Relaxed crystal structures

Ga2O3 (Pbcn), relaxed in r2SCANh:
{"group": "Pbcn", "cell": {"a": 7.327, "b": 4.977, "c": 5.091}, "sites": [["Ga", "8d", 0.1138, 0.2472, 0.0287], ["O", "4c", 0, 0.9524, 0.25], ["O", "8d", 0.1539, 0.3926, 0.397]]}

Ga31SbO48 (P1), relaxed in r2SCANh:
{"group": "P1", "cell": {"a": 10.226, "b": 10.263, "c": 10.313, "alpha": 120.32, "beta": 88.61, "gamma": 60.26}, "sites": [["Sb", "1a", 0.1851, 0.8979, 0.9435], ["Ga", "1a", 0.8117, 0.113, 0.0667], ["Ga", "1a", 0.3187, 0.1406, 0.0657], ["Ga", "1a", 0.6784, 0.8626, 0.9306], ["Ga", "1a", 0.4319, 0.3595, 0.1809], ["Ga", "1a", 0.5728, 0.6345, 0.819], ["Ga", "1a", 0.565, 0.1108, 0.3166], ["Ga", "1a", 0.4403, 0.888, 0.6751], ["Ga", "1a", 0.681, 0.8927, 0.4344], ["Ga", "1a", 0.3192, 0.1133, 0.5688], ["Ga", "1a", 0.8203, 0.137, 0.5686], ["Ga", "1a", 0.1807, 0.8617, 0.4337], ["Ga", "1a", 0.9318, 0.3605, 0.6807], ["Ga", "1a", 0.0661, 0.6403, 0.321], ["Ga", "1a", 0.0679, 0.1209, 0.8175], ["Ga", "1a", 0.9313, 0.8891, 0.1838], ["Ga", "1a", 0.1814, 0.3927, 0.9346], ["Ga", "1a", 0.8174, 0.6131, 0.0679], ["Ga", "1a", 0.32, 0.6335, 0.0748], ["Ga", "1a", 0.6809, 0.3642, 0.9358], ["Ga", "1a", 0.4306, 0.8586, 0.183], ["Ga", "1a", 0.5693, 0.14, 0.8189], ["Ga", "1a", 0.5677, 0.6116, 0.3218], ["Ga", "1a", 0.4353, 0.3838, 0.6804], ["Ga", "1a", 0.6814, 0.3888, 0.4324], ["Ga", "1a", 0.3245, 0.602, 0.5612], ["Ga", "1a", 0.8205, 0.6371, 0.5662], ["Ga", "1a", 0.1813, 0.3615, 0.4331], ["Ga", "1a", 0.9336, 0.8587, 0.6802], ["Ga", "1a", 0.0649, 0.1435, 0.3282], ["Ga", "1a", 0.0654, 0.6097, 0.8184], ["Ga", "1a", 0.929, 0.3926, 0.181], ["O", "1a", 0.4774, 0.6493, 0.5243], ["O", "1a", 0.0187, 0.3613, 0.9786], ["O", "1a", 0.5231, 0.1013, 0.9753], ["O", "1a", 0.4689, 0.8984, 0.0216], ["O", "1a", 0.275, 0.0308, 0.8712], ["O", "1a", 0.7239, 0.9982, 0.1183], ["O", "1a", 0.2265, 0.3959, 0.1199], ["O", "1a", 0.7711, 0.6076, 0.8806], ["O", "1a", 0.3783, 0.2466, 0.2706], ["O", "1a", 0.6212, 0.7516, 0.7263], ["O", "1a", 0.617, 0.8569, 0.2259], ["O", "1a", 0.3833, 0.1556, 0.7693], ["O", "1a", 0.9742, 0.6523, 0.0247], ["O", "1a", 0.5265, 0.3458, 0.4673], ["O", "1a", 0.0208, 0.1027, 0.4805], ["O", "1a", 0.9766, 0.8992, 0.5269], ["O", "1a", 0.7738, 0.0026, 0.3815], ["O", "1a", 0.2257, 1.0007, 0.6159], ["O", "1a", 0.7299, 0.3925, 0.6173], ["O", "1a", 0.2729, 0.6028, 0.3813], ["O", "1a", 0.8785, 0.2516, 0.7752], ["O", "1a", 0.1162, 0.749, 0.231], ["O", "1a", 0.1236, 0.8526, 0.7252], ["O", "1a", 0.8827, 0.1433, 0.2707], ["O", "1a", 0.4783, 0.1483, 0.5207], ["O", "1a", 0.0155, 0.8543, 0.9778], ["O", "1a", 0.5229, 0.6011, 0.9773], ["O", "1a", 0.4781, 0.3964, 0.024], ["O", "1a", 0.2705, 0.5095, 0.8843], ["O", "1a", 0.7224, 0.5055, 0.1228], ["O", "1a", 0.2272, 0.8883, 0.1531], ["O", "1a", 0.7708, 0.1034, 0.8782], ["O", "1a", 0.3848, 0.7407, 0.2781], ["O", "1a", 0.6209, 0.2512, 0.7268], ["O", "1a", 0.6182, 0.3556, 0.2266], ["O", "1a", 0.398, 0.6206, 0.7564], ["O", "1a", 0.957, 0.1662, 0.0195], ["O", "1a", 0.5249, 0.8532, 0.4776], ["O", "1a", 0.0242, 0.5988, 0.4751], ["O", "1a", 0.9765, 0.3983, 0.5234], ["O", "1a", 0.7728, 0.5024, 0.3807], ["O", "1a", 0.2272, 0.4967, 0.6196], ["O", "1a", 0.728, 0.8931, 0.6184], ["O", "1a", 0.2732, 0.1095, 0.3847], ["O", "1a", 0.8812, 0.7468, 0.7719], ["O", "1a", 0.1174, 0.2471, 0.2215], ["O", "1a", 0.1167, 0.3581, 0.728], ["O", "1a", 0.8789, 0.6474, 0.2751]]}

HoGa31O48 (P1), relaxed in r2SCANh:
{"group": "P1", "cell": {"a": 10.237, "b": 10.235, "c": 10.321, "alpha": 120.38, "beta": 88.5, "gamma": 60.26}, "sites": [["Ho", "1a", 0.1884, 0.9128, 0.9577], ["Ga", "1a", 0.8155, 0.1075, 0.0625], ["Ga", "1a", 0.3197, 0.1442, 0.0673], ["Ga", "1a", 0.6808, 0.8603, 0.9272], ["Ga", "1a", 0.4335, 0.3602, 0.1823], ["Ga", "1a", 0.5731, 0.6325, 0.8174], ["Ga", "1a", 0.5648, 0.1109, 0.3168], ["Ga", "1a", 0.4387, 0.8893, 0.6769], ["Ga", "1a", 0.6806, 0.8932, 0.4344], ["Ga", "1a", 0.3194, 0.1124, 0.5686], ["Ga", "1a", 0.8195, 0.137, 0.5675], ["Ga", "1a", 0.1814, 0.8597, 0.4337], ["Ga", "1a", 0.9327, 0.3604, 0.6812], ["Ga", "1a", 0.0652, 0.6399, 0.3195], ["Ga", "1a", 0.0658, 0.1154, 0.815], ["Ga", "1a", 0.932, 0.8886, 0.1817], ["Ga", "1a", 0.1793, 0.3922, 0.9334], ["Ga", "1a", 0.817, 0.6127, 0.0677], ["Ga", "1a", 0.3194, 0.633, 0.0733], ["Ga", "1a", 0.6811, 0.3627, 0.9353], ["Ga", "1a", 0.4309, 0.8573, 0.1828], ["Ga", "1a", 0.5689, 0.1398, 0.8184], ["Ga", "1a", 0.5675, 0.612, 0.3214], ["Ga", "1a", 0.4348, 0.3878, 0.6811], ["Ga", "1a", 0.681, 0.3884, 0.4313], ["Ga", "1a", 0.3218, 0.6097, 0.5674], ["Ga", "1a", 0.8208, 0.6365, 0.5638], ["Ga", "1a", 0.1832, 0.3629, 0.4394], ["Ga", "1a", 0.9357, 0.8577, 0.6789], ["Ga", "1a", 0.0641, 0.1439, 0.3306], ["Ga", "1a", 0.0657, 0.6151, 0.8222], ["Ga", "1a", 0.9276, 0.3903, 0.1778], ["O", "1a", 0.4782, 0.6495, 0.5238], ["O", "1a", 0.0194, 0.3571, 0.9751], ["O", "1a", 0.5228, 0.1005, 0.9756], ["O", "1a", 0.4584, 0.8976, 0.0196], ["O", "1a", 0.2752, 0.0228, 0.8729], ["O", "1a", 0.7202, 0.9985, 0.1179], ["O", "1a", 0.2251, 0.3952, 0.119], ["O", "1a", 0.7693, 0.6097, 0.8809], ["O", "1a", 0.3756, 0.2469, 0.2711], ["O", "1a", 0.6221, 0.7518, 0.7261], ["O", "1a", 0.6153, 0.8573, 0.2246], ["O", "1a", 0.3827, 0.1523, 0.7703], ["O", "1a", 0.974, 0.6503, 0.0249], ["O", "1a", 0.5246, 0.3479, 0.4688], ["O", "1a", 0.0223, 0.1014, 0.481], ["O", "1a", 0.975, 0.8974, 0.5238], ["O", "1a", 0.773, 0.0025, 0.3799], ["O", "1a", 0.2265, 0.9999, 0.6165], ["O", "1a", 0.7309, 0.3913, 0.6159], ["O", "1a", 0.2737, 0.6029, 0.3815], ["O", "1a", 0.8775, 0.2512, 0.7738], ["O", "1a", 0.1168, 0.7487, 0.2299], ["O", "1a", 0.1204, 0.8551, 0.7226], ["O", "1a", 0.8829, 0.1445, 0.2729], ["O", "1a", 0.4769, 0.1499, 0.5219], ["O", "1a", 0.0122, 0.8573, 0.983], ["O", "1a", 0.5237, 0.599, 0.9767], ["O", "1a", 0.477, 0.3958, 0.0242], ["O", "1a", 0.2709, 0.5083, 0.8836], ["O", "1a", 0.7215, 0.506, 0.1223], ["O", "1a", 0.2275, 0.8886, 0.149], ["O", "1a", 0.7693, 0.1035, 0.8769], ["O", "1a", 0.3842, 0.7415, 0.2774], ["O", "1a", 0.6197, 0.2514, 0.7259], ["O", "1a", 0.6202, 0.3534, 0.2252], ["O", "1a", 0.3957, 0.6283, 0.7613], ["O", "1a", 0.9559, 0.165, 0.0171], ["O", "1a", 0.5246, 0.8534, 0.4769], ["O", "1a", 0.0263, 0.5928, 0.47], ["O", "1a", 0.9777, 0.3976, 0.5223], ["O", "1a", 0.7734, 0.5019, 0.3795], ["O", "1a", 0.2269, 0.4999, 0.6222], ["O", "1a", 0.7283, 0.8921, 0.6169], ["O", "1a", 0.2726, 0.1096, 0.385], ["O", "1a", 0.8829, 0.7462, 0.7699], ["O", "1a", 0.1189, 0.2274, 0.205], ["O", "1a", 0.117, 0.3588, 0.7274], ["O", "1a", 0.8784, 0.6463, 0.2735]]}

TlGa31O48 (P1), relaxed in r2SCANh:
{"group": "P1", "cell": {"a": 10.246, "b": 10.226, "c": 10.3, "alpha": 120.17, "beta": 88.4, "gamma": 60.25}, "sites": [["Tl", "1a", 0.1898, 0.8969, 0.9466], ["Ga", "1a", 0.8151, 0.1095, 0.065], ["Ga", "1a", 0.3198, 0.1423, 0.0689], ["Ga", "1a", 0.6789, 0.8625, 0.9313], ["Ga", "1a", 0.4337, 0.3593, 0.1811], ["Ga", "1a", 0.5754, 0.6331, 0.8179], ["Ga", "1a", 0.5646, 0.1113, 0.318], ["Ga", "1a", 0.4378, 0.8877, 0.6771], ["Ga", "1a", 0.6809, 0.8917, 0.4338], ["Ga", "1a", 0.3196, 0.1118, 0.5686], ["Ga", "1a", 0.8195, 0.1373, 0.567], ["Ga", "1a", 0.181, 0.8611, 0.4347], ["Ga", "1a", 0.9341, 0.3584, 0.6808], ["Ga", "1a", 0.0661, 0.6401, 0.3195], ["Ga", "1a", 0.0656, 0.1147, 0.817], ["Ga", "1a", 0.9311, 0.888, 0.1824], ["Ga", "1a", 0.1794, 0.3921, 0.9342], ["Ga", "1a", 0.818, 0.6104, 0.0674], ["Ga", "1a", 0.3201, 0.6337, 0.0727], ["Ga", "1a", 0.6806, 0.3627, 0.9344], ["Ga", "1a", 0.4325, 0.8587, 0.1833], ["Ga", "1a", 0.5683, 0.1398, 0.8188], ["Ga", "1a", 0.5675, 0.6119, 0.3207], ["Ga", "1a", 0.4349, 0.3864, 0.6808], ["Ga", "1a", 0.6807, 0.389, 0.4322], ["Ga", "1a", 0.3217, 0.607, 0.5638], ["Ga", "1a", 0.82, 0.6373, 0.5662], ["Ga", "1a", 0.1814, 0.3626, 0.4359], ["Ga", "1a", 0.9335, 0.8585, 0.6784], ["Ga", "1a", 0.0627, 0.146, 0.3288], ["Ga", "1a", 0.0647, 0.6125, 0.82], ["Ga", "1a", 0.9305, 0.3904, 0.1807], ["O", "1a", 0.4772, 0.649, 0.5227], ["O", "1a", 0.0209, 0.355, 0.9758], ["O", "1a", 0.5229, 0.1015, 0.9759], ["O", "1a", 0.4695, 0.8983, 0.0227], ["O", "1a", 0.2756, 0.0193, 0.8767], ["O", "1a", 0.7204, 0.9991, 0.1197], ["O", "1a", 0.2257, 0.3953, 0.1193], ["O", "1a", 0.7718, 0.6062, 0.8803], ["O", "1a", 0.3772, 0.2482, 0.2721], ["O", "1a", 0.6208, 0.7514, 0.7264], ["O", "1a", 0.6176, 0.8559, 0.2266], ["O", "1a", 0.3817, 0.1507, 0.7716], ["O", "1a", 0.9745, 0.6488, 0.025], ["O", "1a", 0.525, 0.3475, 0.4692], ["O", "1a", 0.0238, 0.1011, 0.4797], ["O", "1a", 0.9747, 0.898, 0.5225], ["O", "1a", 0.7727, 0.0023, 0.3806], ["O", "1a", 0.2268, 1.0001, 0.6183], ["O", "1a", 0.7317, 0.3902, 0.6159], ["O", "1a", 0.2735, 0.6031, 0.3797], ["O", "1a", 0.8787, 0.2497, 0.7737], ["O", "1a", 0.1174, 0.7497, 0.2286], ["O", "1a", 0.1196, 0.854, 0.7171], ["O", "1a", 0.8819, 0.1448, 0.2735], ["O", "1a", 0.4772, 0.1494, 0.5229], ["O", "1a", 0.0083, 0.8565, 0.9828], ["O", "1a", 0.5227, 0.6008, 0.977], ["O", "1a", 0.4772, 0.3965, 0.0238], ["O", "1a", 0.2712, 0.5087, 0.8833], ["O", "1a", 0.7227, 0.5035, 0.1213], ["O", "1a", 0.2283, 0.892, 0.1462], ["O", "1a", 0.7706, 0.1039, 0.8781], ["O", "1a", 0.383, 0.7437, 0.2768], ["O", "1a", 0.62, 0.2513, 0.7265], ["O", "1a", 0.6194, 0.3544, 0.2256], ["O", "1a", 0.4021, 0.623, 0.7558], ["O", "1a", 0.9594, 0.1638, 0.0211], ["O", "1a", 0.5246, 0.8526, 0.4771], ["O", "1a", 0.0246, 0.5975, 0.4736], ["O", "1a", 0.977, 0.3985, 0.5242], ["O", "1a", 0.7732, 0.5023, 0.3808], ["O", "1a", 0.2267, 0.4997, 0.6214], ["O", "1a", 0.7273, 0.8932, 0.618], ["O", "1a", 0.2738, 0.1091, 0.3849], ["O", "1a", 0.8804, 0.7467, 0.7712], ["O", "1a", 0.1183, 0.2431, 0.2194], ["O", "1a", 0.1179, 0.3579, 0.7278], ["O", "1a", 0.8795, 0.6453, 0.2739]]}

Ga31O45(BO3) (P1), relaxed in r2SCANh:
{"group": "P1", "cell": {"a": 10.179, "b": 10.21, "c": 10.213, "alpha": 119.92, "beta": 87.79, "gamma": 60.59}, "sites": [["B", "1a", 0.2077, 0.8087, 0.9531], ["Ga", "1a", 0.8196, 0.1189, 0.0696], ["Ga", "1a", 0.3174, 0.1316, 0.0595], ["Ga", "1a", 0.6815, 0.8626, 0.9336], ["Ga", "1a", 0.4318, 0.3566, 0.1838], ["Ga", "1a", 0.5595, 0.6492, 0.8253], ["Ga", "1a", 0.5699, 0.1143, 0.3208], ["Ga", "1a", 0.4371, 0.8904, 0.6807], ["Ga", "1a", 0.6809, 0.8902, 0.433], ["Ga", "1a", 0.3159, 0.106, 0.5636], ["Ga", "1a", 0.8173, 0.1419, 0.5694], ["Ga", "1a", 0.1737, 0.8678, 0.4396], ["Ga", "1a", 0.9327, 0.3586, 0.6829], ["Ga", "1a", 0.0681, 0.639, 0.3181], ["Ga", "1a", 0.0784, 0.0974, 0.8274], ["Ga", "1a", 0.9345, 0.8899, 0.1828], ["Ga", "1a", 0.1849, 0.3847, 0.9298], ["Ga", "1a", 0.8235, 0.6081, 0.0646], ["Ga", "1a", 0.3287, 0.6241, 0.0724], ["Ga", "1a", 0.6869, 0.3604, 0.934], ["Ga", "1a", 0.4438, 0.8521, 0.1805], ["Ga", "1a", 0.5695, 0.1392, 0.8207], ["Ga", "1a", 0.563, 0.6122, 0.3219], ["Ga", "1a", 0.4321, 0.3768, 0.6776], ["Ga", "1a", 0.6772, 0.3955, 0.4376], ["Ga", "1a", 0.3077, 0.6216, 0.5761], ["Ga", "1a", 0.8215, 0.6356, 0.5664], ["Ga", "1a", 0.1808, 0.3606, 0.4313], ["Ga", "1a", 0.9312, 0.8617, 0.6783], ["Ga", "1a", 0.0666, 0.1408, 0.3145], ["Ga", "1a", 0.0655, 0.6097, 0.8166], ["Ga", "1a", 0.9307, 0.3916, 0.1808], ["O", "1a", 0.4713, 0.6535, 0.5332], ["O", "1a", 0.0215, 0.3562, 0.9755], ["O", "1a", 0.5235, 0.0994, 0.9775], ["O", "1a", 0.4743, 0.8988, 0.026], ["O", "1a", 0.2763, 0.0144, 0.8751], ["O", "1a", 0.7366, 0.9983, 0.1152], ["O", "1a", 0.2279, 0.3937, 0.1192], ["O", "1a", 0.7732, 0.6075, 0.8821], ["O", "1a", 0.3849, 0.2458, 0.2759], ["O", "1a", 0.6208, 0.7526, 0.7288], ["O", "1a", 0.6242, 0.8558, 0.2243], ["O", "1a", 0.3863, 0.1459, 0.7684], ["O", "1a", 0.9772, 0.6545, 0.0213], ["O", "1a", 0.5172, 0.3614, 0.4901], ["O", "1a", 0.0198, 0.1025, 0.4723], ["O", "1a", 0.9704, 0.8987, 0.517], ["O", "1a", 0.769, 0.0077, 0.3809], ["O", "1a", 0.2238, 1.001, 0.6169], ["O", "1a", 0.7183, 0.4036, 0.6248], ["O", "1a", 0.2723, 0.6054, 0.3801], ["O", "1a", 0.8813, 0.2466, 0.7704], ["O", "1a", 0.1201, 0.7511, 0.2247], ["O", "1a", 0.1117, 0.858, 0.7134], ["O", "1a", 0.8817, 0.1427, 0.2697], ["O", "1a", 0.4741, 0.1437, 0.5178], ["O", "1a", 0.0598, 0.8327, 0.9621], ["O", "1a", 0.5233, 0.5996, 0.9766], ["O", "1a", 0.4835, 0.3929, 0.027], ["O", "1a", 0.2801, 0.4955, 0.8824], ["O", "1a", 0.719, 0.5088, 0.1239], ["O", "1a", 0.2245, 0.8833, 0.1032], ["O", "1a", 0.7711, 0.1055, 0.88], ["O", "1a", 0.3777, 0.7488, 0.2735], ["O", "1a", 0.6174, 0.2507, 0.7254], ["O", "1a", 0.6159, 0.3597, 0.2347], ["O", "1a", 0.3461, 0.6815, 0.8094], ["O", "1a", 0.9599, 0.1689, 0.0287], ["O", "1a", 0.5246, 0.848, 0.4736], ["O", "1a", 0.0242, 0.599, 0.4748], ["O", "1a", 0.9767, 0.3988, 0.5254], ["O", "1a", 0.7719, 0.5034, 0.3833], ["O", "1a", 0.2269, 0.4959, 0.6197], ["O", "1a", 0.7271, 0.8923, 0.6185], ["O", "1a", 0.2722, 0.0971, 0.3721], ["O", "1a", 0.883, 0.751, 0.7768], ["O", "1a", 0.1193, 0.2516, 0.2268], ["O", "1a", 0.1203, 0.3547, 0.7253], ["O", "1a", 0.8807, 0.6466, 0.2727]]}

BiGa31O48 (P1), relaxed in r2SCANh:
{"group": "P1", "cell": {"a": 10.249, "b": 10.257, "c": 10.339, "alpha": 120.34, "beta": 88.51, "gamma": 60.29}, "sites": [["Bi", "1a", 0.1906, 0.9001, 0.9506], ["Ga", "1a", 0.8121, 0.1102, 0.064], ["Ga", "1a", 0.3195, 0.1438, 0.0677], ["Ga", "1a", 0.6782, 0.8621, 0.9297], ["Ga", "1a", 0.4332, 0.3597, 0.1815], ["Ga", "1a", 0.5767, 0.6304, 0.8172], ["Ga", "1a", 0.564, 0.1106, 0.3166], ["Ga", "1a", 0.4398, 0.8881, 0.6756], ["Ga", "1a", 0.6811, 0.8927, 0.4347], ["Ga", "1a", 0.3196, 0.1136, 0.5698], ["Ga", "1a", 0.82, 0.1366, 0.5679], ["Ga", "1a", 0.1814, 0.8607, 0.4349], ["Ga", "1a", 0.9332, 0.3593, 0.6813], ["Ga", "1a", 0.0656, 0.6401, 0.3203], ["Ga", "1a", 0.0662, 0.1184, 0.8166], ["Ga", "1a", 0.9304, 0.8884, 0.1832], ["Ga", "1a", 0.1797, 0.3931, 0.935], ["Ga", "1a", 0.8171, 0.6122, 0.0682], ["Ga", "1a", 0.3198, 0.6331, 0.0765], ["Ga", "1a", 0.6806, 0.3639, 0.9359], ["Ga", "1a", 0.4313, 0.8585, 0.1847], ["Ga", "1a", 0.5693, 0.1396, 0.8185], ["Ga", "1a", 0.5683, 0.6115, 0.3221], ["Ga", "1a", 0.4355, 0.3846, 0.6813], ["Ga", "1a", 0.6816, 0.3874, 0.4314], ["Ga", "1a", 0.3244, 0.6033, 0.5617], ["Ga", "1a", 0.8204, 0.6369, 0.5658], ["Ga", "1a", 0.182, 0.3624, 0.4361], ["Ga", "1a", 0.9344, 0.8578, 0.6786], ["Ga", "1a", 0.0629, 0.1458, 0.3325], ["Ga", "1a", 0.064, 0.6117, 0.8196], ["Ga", "1a", 0.9285, 0.3917, 0.1803], ["O", "1a", 0.478, 0.649, 0.5232], ["O", "1a", 0.0188, 0.359, 0.9772], ["O", "1a", 0.5228, 0.1014, 0.9754], ["O", "1a", 0.4652, 0.8982, 0.0214], ["O", "1a", 0.2759, 0.03, 0.8731], ["O", "1a", 0.7195, 0.9987, 0.1188], ["O", "1a", 0.2256, 0.3961, 0.1196], ["O", "1a", 0.7705, 0.6076, 0.8806], ["O", "1a", 0.3762, 0.2474, 0.2707], ["O", "1a", 0.6213, 0.7511, 0.7263], ["O", "1a", 0.6163, 0.8568, 0.2262], ["O", "1a", 0.3826, 0.1561, 0.7703], ["O", "1a", 0.9738, 0.6503, 0.0254], ["O", "1a", 0.5263, 0.3448, 0.4645], ["O", "1a", 0.0224, 0.1018, 0.4822], ["O", "1a", 0.9754, 0.8979, 0.5244], ["O", "1a", 0.7734, 0.0022, 0.381], ["O", "1a", 0.2263, 1.001, 0.6173], ["O", "1a", 0.7329, 0.3894, 0.6152], ["O", "1a", 0.2734, 0.6022, 0.3805], ["O", "1a", 0.8776, 0.2515, 0.7751], ["O", "1a", 0.1161, 0.7487, 0.2306], ["O", "1a", 0.1219, 0.8528, 0.7191], ["O", "1a", 0.8835, 0.1433, 0.2724], ["O", "1a", 0.4782, 0.1492, 0.5216], ["O", "1a", 0.0061, 0.8569, 0.9818], ["O", "1a", 0.522, 0.6012, 0.9777], ["O", "1a", 0.4779, 0.3958, 0.0241], ["O", "1a", 0.2699, 0.5123, 0.8853], ["O", "1a", 0.721, 0.5067, 0.1229], ["O", "1a", 0.2278, 0.8907, 0.1592], ["O", "1a", 0.7699, 0.1028, 0.8769], ["O", "1a", 0.3852, 0.7401, 0.279], ["O", "1a", 0.6208, 0.2509, 0.7266], ["O", "1a", 0.6195, 0.354, 0.2252], ["O", "1a", 0.4069, 0.6141, 0.7503], ["O", "1a", 0.9534, 0.1686, 0.0192], ["O", "1a", 0.5248, 0.8538, 0.4781], ["O", "1a", 0.025, 0.5963, 0.4731], ["O", "1a", 0.9772, 0.3981, 0.5238], ["O", "1a", 0.7731, 0.502, 0.3805], ["O", "1a", 0.2269, 0.4987, 0.6213], ["O", "1a", 0.7279, 0.8924, 0.6177], ["O", "1a", 0.2737, 0.111, 0.3868], ["O", "1a", 0.8807, 0.7459, 0.7702], ["O", "1a", 0.1177, 0.2401, 0.216], ["O", "1a", 0.1166, 0.3591, 0.7285], ["O", "1a", 0.8786, 0.6465, 0.2748]]}

YGa31O48 (P1), relaxed in r2SCANh:
{"group": "P1", "cell": {"a": 10.24, "b": 10.236, "c": 10.325, "alpha": 120.38, "beta": 88.48, "gamma": 60.28}, "sites": [["Y", "1a", 0.1889, 0.912, 0.9574], ["Ga", "1a", 0.8152, 0.1078, 0.0626], ["Ga", "1a", 0.3197, 0.1447, 0.0676], ["Ga", "1a", 0.6806, 0.8607, 0.9275], ["Ga", "1a", 0.4337, 0.3604, 0.1824], ["Ga", "1a", 0.5738, 0.6321, 0.8174], ["Ga", "1a", 0.5647, 0.1111, 0.3169], ["Ga", "1a", 0.439, 0.8895, 0.6769], ["Ga", "1a", 0.6806, 0.8935, 0.4346], ["Ga", "1a", 0.3194, 0.1127, 0.5689], ["Ga", "1a", 0.8195, 0.1372, 0.5676], ["Ga", "1a", 0.1815, 0.86, 0.434], ["Ga", "1a", 0.9329, 0.3604, 0.6813], ["Ga", "1a", 0.0652, 0.6402, 0.3196], ["Ga", "1a", 0.0657, 0.1159, 0.8151], ["Ga", "1a", 0.932, 0.8887, 0.182], ["Ga", "1a", 0.1793, 0.3926, 0.9338], ["Ga", "1a", 0.8169, 0.6128, 0.0678], ["Ga", "1a", 0.3195, 0.6332, 0.0739], ["Ga", "1a", 0.6811, 0.363, 0.9355], ["Ga", "1a", 0.4309, 0.8576, 0.1831], ["Ga", "1a", 0.5689, 0.14, 0.8184], ["Ga", "1a", 0.5676, 0.6122, 0.3216], ["Ga", "1a", 0.435, 0.3878, 0.6813], ["Ga", "1a", 0.6812, 0.3885, 0.4314], ["Ga", "1a", 0.3221, 0.6092, 0.5669], ["Ga", "1a", 0.8208, 0.6368, 0.5641], ["Ga", "1a", 0.1831, 0.3632, 0.4393], ["Ga", "1a", 0.9357, 0.8579, 0.6789], ["Ga", "1a", 0.064, 0.1444, 0.3311], ["Ga", "1a", 0.0654, 0.6151, 0.8222], ["Ga", "1a", 0.9276, 0.3908, 0.1781], ["O", "1a", 0.4782, 0.6497, 0.5239], ["O", "1a", 0.0194, 0.3574, 0.9753], ["O", "1a", 0.5227, 0.1008, 0.9757], ["O", "1a", 0.4587, 0.8979, 0.0199], ["O", "1a", 0.2754, 0.0236, 0.8731], ["O", "1a", 0.7198, 0.9989, 0.1181], ["O", "1a", 0.2251, 0.3955, 0.1192], ["O", "1a", 0.7694, 0.6097, 0.881], ["O", "1a", 0.3755, 0.2473, 0.2712], ["O", "1a", 0.6221, 0.7519, 0.7262], ["O", "1a", 0.6154, 0.8575, 0.2248], ["O", "1a", 0.3827, 0.1529, 0.7705], ["O", "1a", 0.9739, 0.6505, 0.0251], ["O", "1a", 0.5248, 0.3478, 0.4683], ["O", "1a", 0.0224, 0.1016, 0.4813], ["O", "1a", 0.975, 0.8976, 0.5238], ["O", "1a", 0.7731, 0.0026, 0.3801], ["O", "1a", 0.2265, 1.0004, 0.6168], ["O", "1a", 0.7313, 0.3911, 0.6158], ["O", "1a", 0.2737, 0.6031, 0.3815], ["O", "1a", 0.8775, 0.2516, 0.774], ["O", "1a", 0.1168, 0.7489, 0.23], ["O", "1a", 0.1205, 0.8552, 0.7219], ["O", "1a", 0.883, 0.1446, 0.2732], ["O", "1a", 0.477, 0.1502, 0.5221], ["O", "1a", 0.0112, 0.8576, 0.9834], ["O", "1a", 0.5237, 0.5993, 0.9769], ["O", "1a", 0.4771, 0.396, 0.0243], ["O", "1a", 0.2708, 0.5089, 0.884], ["O", "1a", 0.7214, 0.5065, 0.1226], ["O", "1a", 0.2276, 0.889, 0.1501], ["O", "1a", 0.7693, 0.1036, 0.8769], ["O", "1a", 0.3843, 0.7417, 0.2777], ["O", "1a", 0.6199, 0.2515, 0.726], ["O", "1a", 0.6202, 0.3537, 0.2252], ["O", "1a", 0.3973, 0.6268, 0.7602], ["O", "1a", 0.9553, 0.1659, 0.0174], ["O", "1a", 0.5247, 0.8537, 0.4771], ["O", "1a", 0.0263, 0.5933, 0.4704], ["O", "1a", 0.9777, 0.3979, 0.5226], ["O", "1a", 0.7734, 0.5021, 0.3798], ["O", "1a", 0.2269, 0.5002, 0.6223], ["O", "1a", 0.7282, 0.8923, 0.617], ["O", "1a", 0.2728, 0.11, 0.3853], ["O", "1a", 0.8827, 0.7465, 0.77], ["O", "1a", 0.1188, 0.2287, 0.2061], ["O", "1a", 0.1169, 0.3592, 0.7277], ["O", "1a", 0.8784, 0.6465, 0.2738]]}
